Relaxed structures: Im-3m W(111) on P-3m1 Sc2C(0001)

4 cells of W(111) on 7 of Sc2C(0001), with [01-1] along [5-4-10]; the film is strained by −1.6% and −1.6% in the plane and +1.5% along its normal. The learned potential PET-MAD placed the film on the substrate, for up to three pairs of terminations. DFT then relaxed up to 6 Å on each side of the interface, with the rest of the substrate held and the rest of the film rigid, and the same atoms of each slab alone.

The interface (C21Sc42W52), relaxed in r2SCAN+rVV10:
115
Lattice="-1.6611 8.6314 0 -6.6444 -5.7543 0 0 0 40.32" pbc="T T F"
Sc -6.63 -1.926 7.016
Sc -3.307 -1.926 7.016
Sc -4.968 0.951 7.016
Sc -1.646 0.951 7.016
Sc -6.63 3.828 7.016
Sc -3.307 3.828 7.016
Sc -1.646 6.706 7.016
C -4.97 -2.884 8.18
C -6.631 -0.007 8.18
C -3.309 -0.007 8.18
C -8.292 2.87 8.18
C -4.97 2.87 8.18
C -1.648 2.87 8.18
C -3.309 5.747 8.18
Sc -6.629 -3.843 9.449
Sc -4.968 -0.966 9.449
Sc -1.645 -0.965 9.449
Sc -6.629 1.912 9.449
Sc -3.306 1.912 9.449
Sc -4.968 4.789 9.449
Sc -1.645 4.789 9.449
Sc -6.644 -1.918 12.47
Sc -3.322 -1.918 12.47
Sc -4.983 0.959 12.47
Sc -1.661 0.959 12.47
Sc -6.644 3.836 12.47
Sc -3.322 3.836 12.47
Sc -1.661 6.713 12.47
C -4.983 -2.877 13.705
C -6.644 0 13.705
C -3.322 0 13.705
C 0 0 13.705
C -4.983 2.877 13.705
C -1.661 2.877 13.705
C -3.322 5.754 13.705
Sc -6.644 -3.836 14.94
Sc -4.983 -0.959 14.94
Sc -1.661 -0.959 14.94
Sc -6.644 1.918 14.94
Sc -3.322 1.918 14.94
Sc -4.983 4.795 14.94
Sc -1.661 4.795 14.94
Sc -6.676 -1.945 18.043
Sc -4.998 0.892 18.042
Sc -3.348 3.803 17.992
Sc -3.353 -1.959 18.053
Sc -1.648 0.908 18.185
Sc -6.709 3.747 18.164
Sc -1.706 6.768 18.267
C -5.03 -2.942 19.243
C -4.985 2.788 19.196
C -1.676 2.862 19.212
C -3.396 5.693 19.235
C -6.673 -0.051 19.269
C -3.331 -0.05 19.256
C -1.659 8.537 20.102
Sc -3.252 1.939 20.429
Sc -5.066 4.637 20.394
Sc -5.005 -1.024 20.529
Sc -1.777 4.826 20.451
Sc -6.642 -3.635 20.685
Sc -6.405 1.671 20.706
Sc -1.974 -1.08 20.77
W -8.24 2.764 22.457
W -7.35 -1.596 22.881
W -4.111 1.23 22.873
W -4.87 5.64 22.892
W -1.559 1.699 23.442
W -5.787 3.211 23.443
W -2.359 6.147 23.448
W -4.89 -1.127 23.531
W -3.223 3.677 24.337
W -5.741 -3.532 24.385
W -2.381 -0.642 24.399
W -6.573 0.822 24.377
W -8.213 2.728 25.34
W -7.4 -1.6 25.382
W -4.055 1.303 25.37
W -4.877 5.588 25.379
W -4.891 -1.11 26.291
W -1.563 1.755 26.276
W -5.732 3.203 26.271
W -2.391 6.088 26.28
W -5.72 -3.515 27.196
W -2.397 -0.636 27.201
W -6.552 0.805 27.197
W -3.233 3.677 27.195
W -7.381 -1.59 28.138
W -4.059 1.287 28.138
W -8.212 2.726 28.138
W -4.89 5.603 28.138
W -4.888 -1.11 29.067
W -1.566 1.767 29.067
W -5.719 3.206 29.067
W -2.397 6.083 29.067
W -5.718 -3.507 29.992
W -2.396 -0.63 29.992
W -6.548 0.808 29.992
W -3.226 3.685 29.992
W -7.378 -1.588 30.923
W -4.056 1.289 30.923
W -8.208 2.727 30.923
W -4.886 5.604 30.923
W -4.885 -1.11 31.886
W -1.562 1.768 31.886
W -5.715 3.206 31.886
W -2.393 6.083 31.886
W -5.713 -3.506 32.706
W -2.391 -0.629 32.706
W -6.544 0.81 32.706
W -3.222 3.687 32.706
W -7.376 -1.586 33.453
W -4.053 1.291 33.453
W -8.206 2.729 33.453
W -4.884 5.606 33.453

The strained slab of Im-3m W(111) alone (W52), relaxed in r2SCAN+rVV10:
52
Lattice="-1.6611 8.6314 0 -6.6444 -5.7543 0 0 0 24" pbc="T T F"
W -7.37 -1.633 6.685
W -4.048 1.244 6.685
W -8.201 2.683 6.685
W -4.879 5.56 6.685
W -4.882 -1.162 7.436
W -1.559 1.716 7.436
W -5.712 3.154 7.436
W -2.39 6.031 7.436
W -5.716 -3.569 8.194
W -2.393 -0.692 8.194
W -6.546 0.747 8.194
W -3.224 3.624 8.194
W -7.375 -1.644 9.214
W -4.052 1.233 9.214
W -8.205 2.671 9.214
W -4.883 5.548 9.214
W -4.883 -1.165 10.118
W -1.561 1.712 10.118
W -5.714 3.15 10.118
W -2.391 6.027 10.118
W -5.714 -3.564 11.057
W -2.392 -0.686 11.057
W -6.544 0.752 11.057
W -3.222 3.629 11.058
W -7.374 -1.643 11.999
W -4.052 1.234 11.999
W -8.205 2.672 11.999
W -4.883 5.549 11.999
W -4.881 -1.163 12.928
W -1.559 1.714 12.928
W -5.712 3.152 12.928
W -2.39 6.03 12.928
W -5.711 -3.561 13.854
W -2.388 -0.684 13.854
W -6.541 0.755 13.854
W -3.219 3.632 13.854
W -7.371 -1.642 14.784
W -4.049 1.235 14.784
W -8.201 2.674 14.784
W -4.879 5.551 14.784
W -4.878 -1.163 15.747
W -1.555 1.714 15.747
W -5.708 3.153 15.747
W -2.386 6.03 15.747
W -5.707 -3.559 16.567
W -2.384 -0.682 16.567
W -6.537 0.757 16.567
W -3.215 3.634 16.567
W -7.369 -1.64 17.314
W -4.046 1.237 17.314
W -8.199 2.676 17.314
W -4.877 5.553 17.314
